Relaxed point defects in Sr3SiO5 (P4/ncc)

Each is one defect in a periodic cell, named by the atoms that it adds and removes. Nearby atoms may have rearranged, and its site needn't be the most stable one. Unless it was free, the lattice is the bulk crystal's, which may come from another functional.

One interstitial O atom (O21Si4Sr12), relaxed in r2SCAN with the lattice free:
37
Lattice="7.0572 0.0427 0.0109 0.0426 7.0693 0.0009 0.0163 0.0012 10.7865" pbc="T T T"
Si 5.297 1.728 0.028
Si 1.841 5.349 0.031
Sr 5.312 5.188 0.11
O 5.771 0.421 0.874
O 0.694 4.661 0.982
O 4.685 2.809 1.112
O 2.975 5.942 1.054
O 0.932 1.493 1.786
Sr 4.026 0.431 2.718
O 1.982 1.943 2.724
Sr 0.392 6.521 2.745
Sr 6.667 3.214 2.825
Sr 3.224 4.082 2.817
O 5.328 5.325 3.154
O 6.447 1.137 4.438
O 2.466 6.475 4.42
O 4.174 2.424 4.461
O 1.147 4.234 4.492
Sr 1.772 1.763 5.346
Si 5.328 1.8 5.435
Si 1.845 5.363 5.448
Sr 5.403 5.386 5.622
O 6.005 2.95 6.393
O 3.011 4.722 6.399
O 4.694 0.688 6.458
O 0.75 6.018 6.476
O 1.787 1.83 7.813
Sr 4.015 3.161 8.06
Sr 0.464 3.973 8.118
Sr 3.194 6.677 8.128
Sr 6.66 0.461 8.197
O 5.384 5.333 8.434
O 4.188 1.238 9.717
O 2.539 4.253 9.792
O 1.248 6.489 9.814
O 6.455 2.454 9.871
Sr 1.875 1.876 10.466
